Relaxed point defects in BiS4Li3 (P63/mmc)

Each is one defect in a periodic cell, named by the atoms that it adds and removes. Nearby atoms may have rearranged, and its site needn't be the most stable one. Unless it was free, the lattice is the bulk crystal's, which may come from another functional.

One interstitial H atom (Bi14HLi42S56, charge +1), loosely relaxed in r2SCAN+rVV10:
113
Lattice="7.8899 6.8328 0 9.8623 -3.4164 0 1.9725 3.4164 -22.1066" pbc="T T T"
Bi 7.914 6.857 -22.06
Bi 15.772 6.876 -22.104
S 7.879 2.279 -20.464
S 5.922 5.726 -20.459
S 9.831 5.727 -20.459
S 13.802 5.724 -20.466
S 17.752 5.714 -20.471
S 11.852 9.159 -20.466
S 11.822 2.329 -20.327
H 11.846 1.511 -19.225
Li 9.842 7.903 -18.868
Li 13.789 7.926 -18.861
Li 9.646 1.087 -18.849
Li 4.168 4.478 -18.846
Li 7.947 4.529 -18.844
Li 11.86 4.546 -18.827
Li 15.765 4.484 -18.841
S 11.844 -0.066 -17.701
S 11.826 6.806 -17.66
S 13.812 3.345 -17.639
S 5.989 3.356 -17.639
S 9.89 3.36 -17.64
S 7.89 6.798 -17.648
S 15.737 6.758 -17.642
Li 3.967 2.276 -16.544
Li 7.906 2.266 -16.503
Li 11.843 2.319 -16.483
Li 5.937 5.691 -16.517
Li 9.861 5.696 -16.536
Li 13.792 5.684 -16.531
Li 17.744 5.689 -16.547
S 11.838 0.047 -15.569
S 5.917 3.437 -15.502
S 9.852 3.448 -15.502
S 13.826 3.445 -15.502
S 7.897 6.858 -15.507
S 11.835 6.854 -15.519
S 15.784 6.854 -15.505
Li 5.915 1.155 -14.238
Li 9.863 1.169 -14.236
Li 13.809 1.173 -14.237
Li 7.879 4.585 -14.235
Li 11.832 4.582 -14.227
Li 15.791 4.586 -14.238
Li 9.866 7.997 -14.241
S 3.937 2.281 -12.731
S 7.893 2.274 -12.718
S 11.833 2.268 -12.728
S 5.921 5.693 -12.717
S 9.862 5.694 -12.722
S 13.803 5.692 -12.721
S 17.76 5.698 -12.725
Bi 7.888 -0.007 -11.057
Bi 11.835 -0.003 -11.061
Bi 5.911 3.414 -11.058
Bi 9.864 3.411 -11.059
Bi 13.809 3.412 -11.055
Bi 7.888 6.832 -11.056
Bi 11.835 6.827 -11.059
S 1.971 1.116 -9.407
S 5.919 1.121 -9.408
S 9.858 1.12 -9.407
S 13.81 1.117 -9.404
S 7.887 4.533 -9.41
S 11.834 4.538 -9.407
S 15.778 4.531 -9.408
Li 9.863 -1.149 -7.874
Li 3.946 2.268 -7.87
Li 7.885 2.271 -7.871
Li 11.832 2.271 -7.87
Li 5.91 5.683 -7.87
Li 9.864 5.689 -7.871
Li 13.807 5.685 -7.872
S 3.945 -0.007 -6.607
S 7.888 -0.007 -6.625
S 11.829 -0.007 -6.624
S 5.911 3.409 -6.591
S 9.855 3.413 -6.612
S 13.801 3.408 -6.602
S 7.884 6.826 -6.62
Li 1.968 1.131 -5.585
Li 5.916 1.128 -5.573
Li 9.852 1.131 -5.587
Li 13.797 1.13 -5.574
Li 7.886 4.548 -5.576
Li 11.829 4.545 -5.573
Li 15.776 4.545 -5.584
S 3.939 -0.004 -4.464
S 7.879 -0.018 -4.484
S 11.817 -0.002 -4.483
S 9.855 3.406 -4.471
S 13.808 3.402 -4.459
S 7.899 6.828 -4.478
S 5.912 3.408 -4.446
Li 5.909 -1.158 -3.291
Li 9.85 -1.142 -3.281
Li 7.901 2.239 -3.296
Li 3.896 2.287 -3.321
Li 11.819 2.271 -3.282
Li 15.823 2.291 -3.312
Li 9.87 5.677 -3.284
S 7.884 -2.271 -1.674
S 1.982 1.147 -1.677
S 5.985 1.119 -1.674
S 13.737 1.101 -1.673
S 9.85 1.159 -1.676
S 7.869 4.619 -1.661
S 11.82 4.557 -1.661
Bi 7.786 0.038 -0.101
Bi 11.941 0.034 -0.079
Bi 7.885 6.804 -0.062
Bi 3.878 -0.018 -0.001
Bi 9.891 3.396 -0.017

One interstitial H atom (Bi14HLi42S56, charge -1), loosely relaxed in r2SCAN+rVV10:
113
Lattice="7.8899 6.8328 0 9.8623 -3.4164 0 1.9725 3.4164 -22.1066" pbc="T T T"
Bi 5.91 3.413 -22.101
Bi 9.977 3.469 -22.098
Bi 13.683 3.493 -22.052
Bi 11.822 6.617 -22.01
H 11.864 4.609 -21.247
S 7.96 2.352 -20.458
S 5.822 5.73 -20.45
S 17.761 5.722 -20.476
S 11.852 2.043 -20.387
S 9.611 5.839 -20.367
S 14.09 5.846 -20.365
S 11.849 9.043 -20.447
Li 9.834 1.127 -18.955
Li 3.943 4.532 -18.953
Li 11.831 4.538 -18.999
Li 7.854 4.575 -18.951
Li 15.818 4.544 -18.94
Li 9.849 8.014 -18.947
Li 13.847 7.993 -18.95
S 5.919 3.42 -17.657
S 9.853 3.417 -17.671
S 13.818 3.412 -17.665
S 11.84 6.842 -17.679
S 11.827 0.024 -17.63
S 7.916 6.833 -17.627
S 15.769 6.816 -17.622
Li 3.946 2.279 -16.625
Li 7.898 2.282 -16.615
Li 11.836 2.281 -16.637
Li 5.918 5.702 -16.614
Li 9.865 5.702 -16.643
Li 13.814 5.698 -16.644
Li 17.756 5.702 -16.59
S 11.848 -0.021 -15.489
S 5.923 3.421 -15.515
S 9.877 3.433 -15.526
S 13.797 3.426 -15.521
S 7.86 6.848 -15.486
S 11.841 6.826 -15.535
S 15.808 6.863 -15.481
Li 5.918 1.137 -14.299
Li 13.805 1.145 -14.298
Li 9.892 1.156 -14.294
Li 7.895 4.568 -14.298
Li 11.837 4.565 -14.306
Li 15.755 4.582 -14.294
Li 9.858 7.95 -14.297
S 3.946 2.281 -12.72
S 7.896 2.29 -12.713
S 11.832 2.286 -12.712
S 5.913 5.703 -12.718
S 9.865 5.699 -12.722
S 13.803 5.701 -12.72
S 17.75 5.703 -12.702
Bi 7.888 0.003 -11.06
Bi 11.835 -0.004 -11.06
Bi 5.915 3.416 -11.061
Bi 9.859 3.418 -11.059
Bi 13.808 3.415 -11.058
Bi 7.888 6.828 -11.057
Bi 11.835 6.833 -11.059
S 1.967 1.121 -9.399
S 5.909 1.134 -9.398
S 9.86 1.127 -9.41
S 13.81 1.132 -9.398
S 7.881 4.544 -9.398
S 11.842 4.548 -9.395
S 15.78 4.538 -9.401
Li 9.858 -1.15 -7.818
Li 3.948 2.264 -7.814
Li 7.886 2.275 -7.819
Li 11.838 2.271 -7.817
Li 5.915 5.686 -7.811
Li 9.863 5.693 -7.812
Li 13.798 5.688 -7.813
S 3.94 -0.007 -6.577
S 7.874 -0.008 -6.644
S 11.836 -0.015 -6.642
S 5.906 3.41 -6.584
S 9.862 3.42 -6.64
S 13.808 3.416 -6.585
S 7.887 6.818 -6.581
Li 1.967 1.13 -5.483
Li 5.91 1.131 -5.484
Li 9.855 1.132 -5.491
Li 13.799 1.134 -5.489
Li 7.885 4.543 -5.488
Li 11.832 4.548 -5.482
Li 15.779 4.549 -5.486
S 7.879 -0.009 -4.504
S 11.831 -0.005 -4.503
S 9.856 3.411 -4.5
S 3.938 -0.005 -4.432
S 5.914 3.408 -4.44
S 13.804 3.407 -4.441
S 7.887 6.828 -4.436
Li 9.856 -1.124 -3.172
Li 3.91 2.294 -3.157
Li 7.903 2.265 -3.167
Li 11.819 2.271 -3.163
Li 15.788 2.26 -3.157
Li 5.931 -1.14 -3.148
Li 9.86 5.65 -3.138
S 9.849 1.127 -1.896
S 8.004 -2.208 -1.659
S 13.691 1.195 -1.663
S 7.877 4.426 -1.651
S 5.955 1.079 -1.627
S 2.007 1.187 -1.633
S 11.79 4.539 -1.634
Bi 5.852 3.431 -0.011
Bi 13.838 3.476 -0.024
Bi 7.933 6.769 0

One interstitial H atom (Bi14HLi42S56, atomic moments summing to 0.7 μB), loosely relaxed in r2SCAN+rVV10:
113
Lattice="7.8899 6.8328 0 9.8623 -3.4164 0 1.9725 3.4164 -22.1066" pbc="T T T"
S 7.886 2.301 -20.479
S 11.822 2.362 -20.514
S 5.907 5.713 -20.475
S 9.848 5.736 -20.478
S 13.803 5.721 -20.479
S 17.704 5.703 -20.508
S 11.873 9.124 -20.51
H 11.847 0.915 -19.048
Li 9.866 7.97 -18.981
Li 9.638 1.133 -18.931
Li 4.181 4.543 -18.915
Li 15.793 4.527 -18.876
Li 7.941 4.572 -18.885
Li 11.849 4.552 -18.88
Li 13.79 7.974 -18.877
S 11.846 0.039 -17.951
S 9.908 3.378 -17.66
S 13.803 3.372 -17.659
S 7.919 6.867 -17.653
S 11.823 6.864 -17.658
S 5.982 3.396 -17.639
S 15.749 6.79 -17.642
Li 5.939 5.703 -16.55
Li 9.873 5.701 -16.591
Li 13.793 5.685 -16.579
Li 11.845 2.149 -16.467
Li 7.913 2.269 -16.543
Li 3.864 2.371 -16.488
Li 17.856 5.786 -16.493
S 5.92 3.428 -15.503
S 9.876 3.421 -15.523
S 13.805 3.419 -15.522
S 7.892 6.848 -15.515
S 15.791 6.838 -15.507
S 11.851 6.851 -15.52
S 11.844 -0.015 -15.207
Li 5.926 1.149 -14.267
Li 7.893 4.564 -14.26
Li 11.831 4.569 -14.27
Li 15.781 4.565 -14.267
Li 9.892 1.144 -14.222
Li 13.789 1.152 -14.224
Li 9.868 7.934 -14.242
S 3.975 2.265 -12.689
S 7.907 2.278 -12.702
S 11.833 2.332 -12.671
S 5.908 5.691 -12.709
S 9.856 5.704 -12.709
S 13.805 5.696 -12.707
S 17.716 5.68 -12.687
Bi 11.834 -0.004 -11.062
Bi 7.888 -0.01 -11.044
Bi 5.928 3.405 -11.043
Bi 9.86 3.427 -11.035
Bi 13.804 3.423 -11.04
Bi 7.875 6.824 -11.04
Bi 11.842 6.833 -11.046
S 1.969 1.137 -9.407
S 5.907 1.13 -9.384
S 9.876 1.123 -9.408
S 13.796 1.115 -9.407
S 7.884 4.548 -9.37
S 11.838 4.54 -9.379
S 15.79 4.547 -9.376
Li 9.857 -1.147 -7.859
Li 3.94 2.271 -7.86
Li 7.879 2.277 -7.853
Li 11.829 2.271 -7.856
Li 5.918 5.69 -7.852
Li 9.852 5.688 -7.851
Li 13.801 5.69 -7.854
S 3.935 -0.004 -6.617
S 7.881 -0.005 -6.62
S 11.826 -0.006 -6.617
S 5.908 3.414 -6.613
S 9.85 3.412 -6.613
S 13.798 3.414 -6.612
S 7.88 6.828 -6.608
Li 5.906 1.132 -5.555
Li 9.852 1.129 -5.554
Li 13.796 1.132 -5.552
Li 11.823 4.547 -5.553
Li 1.961 1.132 -5.55
Li 7.88 4.549 -5.547
Li 15.771 4.548 -5.55
S 3.933 -0.007 -4.475
S 7.877 -0.009 -4.477
S 11.825 -0.008 -4.474
S 5.908 3.407 -4.472
S 9.853 3.404 -4.47
S 13.799 3.407 -4.47
S 7.883 6.825 -4.465
Li 5.905 -1.142 -3.254
Li 3.941 2.274 -3.256
Li 9.852 -1.138 -3.245
Li 7.881 2.257 -3.25
Li 11.828 2.266 -3.248
Li 15.776 2.268 -3.248
Li 9.863 5.681 -3.248
S 7.901 -2.268 -1.685
S 1.96 1.139 -1.685
S 5.92 1.148 -1.712
S 9.86 1.138 -1.701
S 13.8 1.148 -1.703
S 7.879 4.579 -1.682
S 11.813 4.564 -1.706
Bi 3.941 0.005 -0.054
Bi 7.867 0.032 -0.056
Bi 17.742 3.425 -0.05
Bi 11.848 0.027 -0.045
Bi 5.909 3.428 -0.043
Bi 9.876 3.419 -0.035
Bi 13.796 3.421 -0.042
